Relaxed structures: I4/mcm AgAuF4(110) on Fm-3m CeO2(110)

1 cell of AgAuF4(110) on 2 of CeO2(110), with [1-1-1] along [1-1-2]; the film is strained by +0.4% and −3.6% in the plane and +1.8% along its normal. The learned potential PET-MAD placed the film on the substrate, for up to three pairs of terminations. DFT then relaxed up to 6 Å on each side of the interface, with the rest of the substrate held and the rest of the film rigid, and the same atoms of each slab alone.

The interface (12 Ag, 12 Au, 20 Ce, 48 F and 40 O atoms), relaxed in r2SCAN+rVV10:
132
Lattice="3.8341 5.4222 0 -3.8341 5.4222 0 0 0 57.6" pbc="T T F"
O 0 1.415 7.298
O -0.008 3.987 7.302
O 0 6.837 7.298
O -0.008 9.41 7.302
Ce -1.916 8.128 7.426
Ce 1.918 8.128 7.426
Ce 0.001 5.419 9.062
Ce 0.001 10.841 9.062
O -1.917 4.057 9.173
O 1.917 4.057 9.173
O -1.915 6.782 9.173
O 1.92 6.782 9.173
O 0.001 1.354 11.09
Ce -1.917 2.711 11.134
O -0.001 4.06 11.088
O 0.001 6.776 11.09
Ce -1.916 8.133 11.134
O -0.001 9.482 11.088
Ce 0 0 12.998
O -1.917 4.067 12.998
O 1.917 4.067 12.998
Ce 0 5.422 12.998
O -1.917 6.778 12.998
O 1.917 6.778 12.998
O 0 1.355 14.915
Ce -1.917 2.711 14.915
Ce 1.917 2.711 14.915
O 0 4.067 14.915
O 0 6.778 14.915
O 0 9.489 14.915
Ce 0 0 16.832
O -1.917 4.067 16.832
O 1.917 4.067 16.832
Ce 0 5.422 16.832
O -1.917 6.778 16.832
O 1.917 6.778 16.832
O 0 1.355 18.749
Ce -1.917 2.711 18.749
Ce 1.917 2.711 18.749
O 0 4.067 18.749
O 0 6.778 18.749
O 0 9.489 18.749
Ce 0.005 5.426 20.64
O 1.924 6.783 20.645
Ce 0 0.002 20.652
O -1.921 4.068 20.656
O 1.926 4.074 20.674
O -1.919 6.776 20.683
O -0.057 1.348 22.595
Ce -1.9 2.72 22.612
O -0.028 4.08 22.559
O 0.065 6.79 22.571
O 0.04 9.495 22.609
Ce 1.911 2.716 22.654
O -1.911 6.683 24.335
O 1.888 4.169 24.413
Ce 0.006 5.46 24.367
Ce -0.006 10.825 24.418
O -1.863 4.108 24.539
O 1.934 6.745 24.593
Ag -1.449 2.81 26.261
F -0.06 9.251 26.645
F 0.384 0.991 26.727
F -0.517 5.615 26.81
Au -3.185 4.996 28.042
F 1.767 6.761 27.954
Au 0.823 5.058 28.124
F -0.14 3.348 28.231
F 2.232 4.575 29.373
F -2.615 6.236 29.43
F 0.891 8.989 29.355
Ag -1.159 2.106 30.148
Ag -1.155 7.803 30.174
F 0.574 6.305 30.786
F 0.58 3.483 30.925
F -1.754 3.639 32.213
Au -3.202 4.948 32.212
Au 0.633 4.951 32.214
F 3.023 6.261 32.213
F -1.956 6.448 32.211
F -0.617 8.873 32.216
F 0.705 3.594 33.638
F 0.554 6.307 33.637
Ag -1.284 2.238 34.203
Ag -1.287 7.661 34.268
F 0.558 0.885 34.837
F 0.708 9.014 34.837
F -0.617 3.451 36.262
F 2.08 3.639 36.259
Au 0.633 4.948 36.258
Au -3.201 4.951 36.26
F -0.811 6.261 36.259
F 1.878 6.448 36.256
F 0.554 0.885 37.683
F 0.705 9.017 37.684
Ag -1.284 7.66 38.249
Ag -1.287 2.239 38.314
F 0.708 3.592 38.883
F 0.559 6.307 38.882
F -1.754 3.639 40.304
Au -3.202 4.948 40.304
Au 0.633 4.951 40.306
F 3.023 6.261 40.305
F -1.956 6.448 40.302
F -0.617 8.873 40.308
F 0.705 3.594 41.73
F 0.554 6.307 41.729
Ag -1.284 2.238 42.294
Ag -1.287 7.661 42.359
F 0.558 0.885 42.928
F 0.708 9.014 42.929
F 1.878 6.448 44.348
F -0.617 3.451 44.354
F 2.08 3.639 44.35
Au 0.633 4.948 44.35
Au -3.201 4.951 44.352
F -0.811 6.261 44.351
F 0.579 0.902 45.745
F 0.687 9.001 45.749
Ag -1.284 7.663 46.335
Ag -1.283 2.236 46.487
F 0.739 3.621 47.194
F 0.532 6.286 47.193
F -1.907 6.352 48.343
F -1.807 3.608 48.401
Au -3.208 4.932 48.376
F 3.06 6.256 48.39
F -0.678 8.937 48.387
Au 0.617 4.953 48.623
F 0.442 6.291 50.046
F 0.763 3.615 50.051
Ag -1.337 7.637 50.257

The strained slab of I4/mcm AgAuF4(110) alone (12 Ag, 12 Au and 48 F atoms), relaxed in r2SCAN+rVV10:
72
Lattice="3.8341 5.4222 0 -3.8341 5.4222 0 0 0 38.4" pbc="T T F"
F -2.698 3.868 7.357
F -0.071 5.164 7.603
F -0.224 0.681 7.663
Ag -0.725 2.818 7.711
F 1.466 3.256 8.788
Au -2.78 5.165 8.782
Au 1.244 5.164 9.012
F 1.07 7.089 9.203
F -1.514 4.188 9.889
F -2.865 6.484 10.213
F 2.588 5.075 10.411
Ag -1.088 7.902 10.904
Ag -1.145 2.178 11.062
F 0.681 3.598 11.669
F 0.546 6.396 11.692
F -1.735 3.678 13.045
Au -3.183 4.987 13.044
Au 0.652 4.99 13.046
F 3.041 6.3 13.045
F -1.938 6.487 13.042
F -0.598 8.912 13.048
F 0.723 3.633 14.47
F 0.572 6.346 14.469
Ag -1.265 2.277 15.034
Ag -1.269 7.7 15.099
F 0.577 0.924 15.668
F 0.726 9.053 15.669
F -0.598 3.49 17.094
F 2.099 3.678 17.09
Au -3.182 4.99 17.091
Au 0.651 4.987 17.09
F -0.793 6.3 17.091
F 1.896 6.487 17.088
F 0.572 0.924 18.515
F 0.723 9.056 18.516
Ag -1.269 2.277 19.145
Ag -1.265 7.699 19.08
F 0.726 3.631 19.715
F 0.577 6.346 19.714
F -1.735 3.678 21.136
Au -3.183 4.987 21.136
Au 0.652 4.99 21.137
F 3.041 6.3 21.137
F -1.938 6.487 21.134
F -0.598 8.912 21.14
F 0.723 3.633 22.562
F 0.572 6.346 22.561
Ag -1.265 2.277 23.126
Ag -1.269 7.7 23.191
F 0.577 0.924 23.76
F 0.726 9.053 23.761
F -0.598 3.49 25.186
F 2.099 3.678 25.182
Au -3.182 4.99 25.183
Au 0.651 4.987 25.182
F -0.793 6.3 25.183
F 1.896 6.487 25.18
F 0.598 0.941 26.576
F 0.706 9.04 26.581
Ag -1.266 7.702 27.166
Ag -1.264 2.274 27.319
F 0.757 3.66 28.026
F 0.55 6.325 28.024
F -1.789 3.647 29.233
Au -3.19 4.971 29.207
F 3.079 6.295 29.221
F -1.889 6.391 29.175
F -0.66 8.975 29.218
Au 0.636 4.992 29.455
F 0.781 3.654 30.883
F 0.46 6.33 30.877
Ag -1.319 7.676 31.089
